Relaxed structures: amorphous Mg50Al30Si20 oxide

A learned potential made each cell by melting and quenching, and set its density. DFT then relaxed only the atoms.

A cell of the glass (Al10Mg17O46Si7), relaxed in r2SCAN:
80
Lattice="9.8704 0 0 0 9.8704 0 0 0 9.8704" pbc="T T T"
Si 7.744 0.117 0.024
O 6.135 0.301 0.165
O 1.172 6.544 0.293
O 8.113 8.427 0.294
Mg 4.713 9.038 0.695
O 5.893 2.954 0.903
O 8.404 1.234 1.026
Mg 6.627 4.722 1.009
Mg 9.786 2.976 1.15
O 3.87 7.195 1.234
Al 3.203 1.642 1.643
Al 7.14 2.228 1.818
Si 0.638 6.11 1.811
O 1.032 4.542 1.98
O 8.917 6.307 2.102
O 3.765 0.045 2.189
O 1.462 1.818 2.151
O 8.079 3.683 2.17
Mg 7.92 7.969 2.242
O 5.953 8.129 2.253
Si 4.916 6.877 2.477
O 3.818 2.937 2.575
O 5.629 5.45 2.558
O 1.408 6.995 2.944
Mg 2.636 8.503 3.045
O 6.616 1.315 3.271
Mg 2.222 3.686 3.262
Mg 5.307 9.684 3.425
Mg 8.475 4.985 3.621
Al 0.977 1.273 3.758
Mg 4.994 3.918 3.759
O 4.035 7.249 3.768
O 9.167 1.589 3.9
O 8.031 9.07 3.916
Si 7.852 0.775 4.236
O 1.773 9.707 4.315
O 3.318 4.711 4.724
Mg 1.948 6.152 4.695
O 7.672 6.451 4.842
O 1.515 2.565 4.862
O 0.294 4.862 4.87
O 6.619 4.156 5.193
O 4.78 9.358 5.25
O 4.335 2.355 5.479
Mg 8.423 8.106 5.612
Mg 4.385 7.495 5.672
O 7.354 1.005 5.769
Si 0.691 3.608 5.816
Si 6.945 5.564 5.98
O 2.425 7.509 5.985
Al 1.664 9.05 5.962
Al 4.202 0.778 6.203
Al 3.465 3.736 6.2
O 0.011 9.2 6.38
Mg 6.163 2.698 6.47
O 5.491 6.104 6.603
O 9.4 2.903 6.695
O 1.839 4.054 6.925
O 2.681 0.364 7.077
O 7.107 8.225 7.085
Al 6.837 0.042 7.181
O 8.017 5.455 7.257
Mg 9.655 0.972 7.446
O 5.362 0.927 7.498
O 4.528 3.785 7.62
Al 8.496 3.85 7.993
O 7.024 3.042 8.171
Al 4.919 5.396 8.214
O 8.059 0.505 8.359
O 3.272 5.918 8.65
Mg 7.499 7.11 8.648
Si 2.472 0.445 8.793
Mg 1.516 4.862 8.765
O 0.962 0.83 8.959
Mg 5.443 2.149 9.108
O 9.694 4.006 9.252
O 3.019 8.833 9.288
O 6.13 5.902 9.379
O 3.423 1.476 9.681
Al 2.771 7.15 9.75

A cell of the glass (Al10Mg17O46Si7), relaxed in r2SCAN:
80
Lattice="9.8704 0 0 0 9.8704 0 0 0 9.8704" pbc="T T T"
Si 4.267 6.932 0.219
O 2.748 1.688 0.346
Mg 1.454 5.81 0.309
O 7.1 9.407 0.338
Al 8.845 9.664 0.496
O 4.647 8.489 0.641
Mg 6.782 2.043 0.712
O 8.853 1.512 1.022
O 7.069 3.888 1.012
O 3.114 6.413 1.235
Si 5.895 9.265 1.435
O 5.326 0.904 1.497
O 9.552 8.461 1.495
O 8.124 6.19 1.614
Si 2.466 1.922 1.991
O 0.767 6.17 2.236
O 1.036 2.731 2.31
Si 9.263 7.116 2.325
Al 7.478 4.734 2.441
O 2.325 0.438 2.623
Al 8.988 2.046 2.781
O 3.684 2.656 2.8
Al 2.533 6.806 2.936
O 6.44 8.713 2.856
O 8.74 3.789 3.342
O 7.18 1.704 3.407
Mg 5.144 1.372 3.494
O 3.969 7.566 3.534
O 6.212 5.077 3.638
O 9.508 0.625 3.704
Mg 0.867 4.314 3.661
Mg 4.355 4.232 3.777
O 2.677 5.291 3.896
O 8.782 7.394 3.87
Al 1.222 9.83 3.873
Mg 5.762 7.108 3.962
O 1.448 8.023 3.969
Mg 7.78 9.691 4.152
Mg 7.099 3.222 4.717
Al 0.231 7.237 5.105
Mg 3.242 8.496 5.087
O 4.549 0.217 5.182
O 5.066 2.928 5.2
O 1.846 0.335 5.471
O 0.518 5.531 5.459
Mg 3.08 1.815 5.747
O 1.928 3.493 5.663
Al 2.394 5.294 5.705
O 5.441 7.719 5.922
O 7.115 9.796 6.033
Si 5.574 9.331 6.227
O 8.229 3.041 6.296
O 2.336 7.151 6.35
O 9.701 8.294 6.415
O 4.014 5.178 6.471
Mg 0.236 3.627 6.712
Al 4.726 3.643 6.805
Mg 0.723 0.221 7.186
O 6.221 4.248 7.546
Mg 5.643 6.378 7.493
O 3.697 2.476 7.673
Si 7.553 3.306 7.753
O 5.246 9.609 7.804
Si 2.19 7.635 7.897
O 0.823 2.062 8.014
Al 9.136 7.708 7.968
Mg 7.2 0.089 8.122
O 2.279 9.225 8.141
O 7.648 6.879 8.159
O 7.141 1.98 8.586
O 8.679 4.148 8.581
O 0.84 6.998 8.633
O 9.12 9.41 8.638
O 3.486 7.004 8.651
Al 2.327 2.692 8.773
Mg 3.829 0.164 9.16
O 1.557 4.077 9.473
Mg 7.395 5.5 9.631
Mg 9.763 2.919 9.692
O 5.531 6.092 9.688

A cell of the glass (Al10Mg17O46Si7), relaxed in r2SCAN:
80
Lattice="9.8704 0 0 0 9.8704 0 0 0 9.8704" pbc="T T T"
O 7.562 1.83 0.062
Mg 5.841 2.79 0.16
O 4.031 5.57 0.174
O 1.18 5.896 0.293
O 2.092 3.161 0.423
O 0.001 8.521 0.463
Al 1.165 0.008 0.718
O 2.391 8.469 0.94
Al 3.261 1.997 1.067
Mg 0.244 3.196 1.218
O 5.046 8.307 1.213
Mg 2.616 4.915 1.368
Al 1.087 7.328 1.353
Si 6.609 7.98 1.4
Al 7.966 1.161 1.62
O 9.774 1.298 1.706
O 7.461 9.365 1.826
O 4.491 2.945 1.913
O 2.328 0.843 1.975
O 8.484 4.161 2.141
O 9.707 6.744 2.511
Mg 3.632 8.846 2.461
O 1.02 4.351 2.728
O 2.632 6.633 2.69
O 6.942 7.148 2.763
Si 9.487 5.206 2.905
O 7.142 1.962 2.974
Mg 8.608 8.35 3.234
Al 0.925 1.027 3.334
O 0.561 9.196 3.425
Al 4.75 3.363 3.633
Al 7.662 3.507 3.765
O 6.122 4.415 3.912
O 3.307 4.378 4.02
O 4.459 9.659 4.019
Mg 6.214 0.613 4.108
Si 2.967 5.981 4.145
O 9.64 2.219 4.27
O 8.854 5.119 4.41
Mg 6.107 6.36 4.356
O 2.189 1.656 4.46
Mg 1.577 3.483 4.494
O 4.204 6.712 4.843
Mg 1.186 8.18 4.897
O 7.676 9.377 4.852
O 4.899 2.153 4.951
O 1.632 6.158 5.117
Al 3.506 0.754 5.185
O 9.322 7.501 5.514
O 7.686 3.048 5.619
Si 9.252 2.586 5.848
Al 9.849 5.7 5.899
O 2.58 9.102 5.856
Si 7.956 8.283 6
O 0.424 3.872 6.118
O 6.761 7.192 6.081
Mg 5.907 2.898 6.536
Mg 3.741 7.575 6.574
O 9.411 1.554 7.043
O 3.48 1.287 7.154
O 6.116 1.234 7.581
O 8.071 8.769 7.587
O 9.815 6.064 7.673
Mg 2.037 9.439 7.698
O 4.794 6.356 7.753
O 2.703 4.625 7.971
Mg 6.259 7.628 8.024
O 2.342 7.495 8.097
Si 4.689 0.736 8.15
Mg 7.985 0.886 8.187
O 4.651 8.973 8.152
Mg 2.135 2.558 8.321
O 5.271 3.793 8.332
Al 1.536 5.971 8.434
Si 4.247 5.048 8.522
Mg 8.939 7.502 8.982
O 1.505 0.794 9.062
O 4.371 1.401 9.632
Mg 3.797 7.645 9.658
O 7.139 7.392 9.822

A cell of the glass (Al10Mg17O46Si7), relaxed in r2SCAN:
80
Lattice="9.8704 0 0 0 9.8704 0 0 0 9.8704" pbc="T T T"
Si 4.047 0.563 0.102
Mg 0.948 6.941 0.064
Al 5.835 3.165 0.355
O 7.1 8.914 0.496
Si 6.483 7.417 0.735
Al 8.666 9.702 0.708
O 2.78 4.217 1.314
O 7.458 6.278 1.379
O 9.46 3.596 1.61
O 3.93 0.401 1.742
Mg 2.845 2.266 1.826
O 0.211 6.352 1.888
O 6.263 3.414 1.992
Al 8.741 5.145 2.019
O 5.466 7.715 2.012
O 2.166 7.981 2.03
O 9.044 0.054 2.403
Si 1.156 7.088 2.942
Mg 5.491 9.596 2.862
Mg 2.39 9.694 2.91
Mg 9.579 2.136 3.093
Mg 3.855 7.276 3.052
O 1.643 1.568 3.261
Mg 3.291 4.635 3.255
Mg 6.675 6.532 3.288
O 3.994 2.849 3.438
Al 5.767 2.788 3.537
O 8.175 5.305 3.681
O 2.177 6.171 3.818
O 6.224 1.151 3.908
O 4.851 5.8 3.894
Al 8.861 9.077 3.978
O 0.477 8.03 4.103
O 3.924 8.933 4.142
O 7.387 8.137 4.313
Mg 2.878 2.107 4.893
O 9.061 2.979 4.949
O 6.273 3.809 5.01
Al 8.016 4.357 5.134
O 8.916 0.47 5.179
Al 4.959 4.97 5.477
Mg 6.938 0.546 5.616
Mg 1.579 7.035 5.723
O 3.466 4.099 5.788
Si 4.034 9.085 5.805
O 3.414 0.66 6.163
Al 9.678 1.794 6.209
Mg 6.924 7.444 6.243
O 1.514 2.387 6.322
O 5.581 9.014 6.336
O 0.992 5.266 6.386
O 3.171 7.889 6.492
O 8.026 5.515 6.568
Al 2.05 3.989 6.818
O 5.407 6.062 6.754
O 0.287 7.533 7.205
O 0.343 0.326 7.416
O 7.011 1.388 7.405
Al 9.561 5.833 7.4
O 7.889 8.654 7.57
Mg 2.176 1.022 7.704
O 9.235 2.816 7.745
Si 9.464 8.84 7.893
Mg 4.16 7.306 8.209
Mg 6.361 5.216 8.26
Mg 6.289 9.622 8.411
Si 7.901 2.216 8.452
O 2.165 3.879 8.608
O 4.362 9.178 9.01
O 7.133 3.54 9.055
O 9.676 5.54 9.093
O 5.912 6.905 9.2
O 4.722 4.332 9.411
O 2.844 6.287 9.389
O 9.759 8.686 9.542
O 2.649 1.313 9.628
Mg 0.191 3.69 9.555
O 8.395 1.312 9.704
Si 3.148 4.707 9.663
O 5.344 1.537 9.783

A cell of the glass (Al10Mg17O46Si7), relaxed in r2SCAN:
80
Lattice="9.8704 0 0 0 9.8704 0 0 0 9.8704" pbc="T T T"
O 7.175 8.765 0.406
Si 0.581 9.464 0.395
Mg 3.138 1.55 0.524
Al 5.919 0.039 0.736
O 9.373 0.708 0.932
Al 8.296 2.08 1.029
Mg 4.17 5.661 0.981
O 2.031 9.761 1.029
O 6.065 5.897 1.183
O 0.091 8.118 1.253
Al 0.896 3.707 1.35
Al 9.53 6.404 1.403
O 6.893 1.279 1.749
O 1.059 5.404 1.746
O 2.174 2.634 1.915
O 9.181 3.27 1.954
Mg 8.267 9.188 1.979
O 5.057 9.285 2.086
O 3.441 7.193 2.214
O 3.87 4.539 2.538
Al 6.683 5.765 2.786
O 8.39 6.444 2.786
Mg 1.962 8.786 2.842
Si 4.585 8.058 2.995
Si 3.087 3.269 3.133
Mg 6.002 2.221 3.236
Mg 2.312 5.818 3.231
O 6.713 4.095 3.485
O 4.078 2.139 3.748
Mg 8.678 3.72 3.733
O 5.746 7.084 3.65
O 9.015 9.259 3.757
O 1.51 0.474 4.121
O 2.08 3.973 4.175
O 1.46 7.291 4.202
O 3.783 8.795 4.211
Mg 9.412 7.322 4.385
Si 9.835 0.529 4.586
O 9.27 2.068 4.642
Mg 3.323 0.685 4.975
O 6.552 1.959 5.131
O 9.455 4.919 5.077
Mg 5.95 3.881 5.512
Mg 2.675 7.889 5.624
O 6.927 5.548 5.682
Mg 6.028 7.301 5.658
Mg 1.123 3.814 5.789
O 6.747 9.122 5.799
O 9.63 0.069 6.187
Si 6.291 0.739 6.184
Si 8.444 5.528 6.215
O 4.211 6.997 6.448
O 8.888 7.079 6.378
O 4.719 0.844 6.596
Mg 8.697 2.151 6.581
O 2.491 9.562 6.644
O 0.699 2.266 7.118
O 2.403 4.236 7.18
Mg 8.258 8.795 7.203
O 5.31 3.702 7.34
Al 1.089 0.47 7.4
O 8.592 4.356 7.36
O 7.246 1.137 7.468
O 6.339 7.275 7.915
Al 3.765 0.224 7.978
Si 4.707 7.231 7.986
Al 3.91 4.411 8.07
Al 1.84 3.012 8.372
O 2.386 1.25 8.561
Mg 6.08 2.397 8.571
O 4.115 8.548 8.667
O 0.302 9.329 8.664
O 4.186 5.96 8.876
Al 8.807 4.275 9.097
O 3.309 3.462 9.446
O 4.931 1.019 9.496
O 7.689 2.996 9.54
O 0.547 3.578 9.487
Mg 7.003 6.914 9.73
O 8.709 5.859 9.819

A cell of the glass (Al10Mg17O44Si6), relaxed in r2SCAN:
77
Lattice="9.7175 0 0 0 9.7175 0 0 0 9.7175" pbc="T T T"
O 5.123 1.542 0.082
O 8.553 5.447 0.358
O 7.281 8.404 0.546
O 9.653 0.458 0.701
O 7.673 2.273 0.678
O 4.715 7.021 0.796
Mg 1.633 3.56 0.876
O 2.471 1.699 1.089
Al 0.076 6.447 1.079
Si 3.712 8.263 1.243
Mg 7.67 4.103 1.445
O 5.695 4.309 1.467
Mg 6.178 0.918 1.69
O 1.358 5.344 1.662
Al 1.086 1.111 1.995
Al 5.315 5.898 2.046
O 2.542 7.636 2.15
O 4.48 9.43 2.057
O 0.339 2.671 2.294
Al 7.638 8.017 2.273
O 9.318 7.476 2.428
Al 2.413 6.031 2.851
O 6.586 6.735 2.893
O 7.464 9.6 2.936
O 4.044 5.464 3.246
O 1.675 0.293 3.409
O 7.972 4.285 3.385
Mg 1.07 8.216 3.542
Mg 3.709 0.788 3.608
O 5.774 1.687 3.699
Al 9.268 3.216 3.76
Mg 5.094 3.531 3.79
O 3.245 2.747 4.102
Al 7.265 0.911 4.306
O 1.917 6.619 4.434
Mg 7.283 5.696 4.517
O 0.835 4.086 4.666
O 8.642 1.915 4.755
Si 2.187 3.307 5.171
Mg 3.836 5.906 5.249
O 8.541 7.113 5.268
O 5.627 4.759 5.421
Mg 0.552 5.908 5.624
O 3.855 9.573 5.662
O 5.949 7.678 5.767
O 7.612 9.627 5.812
O 1.562 2.064 6.069
O 2.913 4.317 6.226
Si 7.552 8.034 6.166
Mg 9.336 0.914 6.355
Al 2.451 0.569 6.555
Si 4.684 8.438 6.56
O 7.809 4.985 6.814
O 1.058 9.284 6.814
O 3.603 7.243 6.87
Si 6.26 4.531 6.983
O 1.115 6.004 7.497
O 6.015 3.044 7.598
O 7.879 7.774 7.765
Mg 1.998 2.978 7.936
Mg 3.19 5.479 7.892
O 5.39 9.051 7.87
O 3.05 1.322 7.989
O 5.442 5.5 8.077
Mg 1.632 7.868 8.055
Mg 6.227 1.183 8.19
Mg 8.947 5.881 8.199
O 8.354 0.762 8.352
O 0.347 2.785 9.046
Mg 6.067 7.372 8.952
O 3.039 4.049 9.19
Al 8.677 8.827 9.251
Mg 4.988 3.584 9.43
O 0.246 7.628 9.441
Al 3.489 0.912 9.624
Si 8.966 1.742 9.603
O 3.075 8.862 9.586
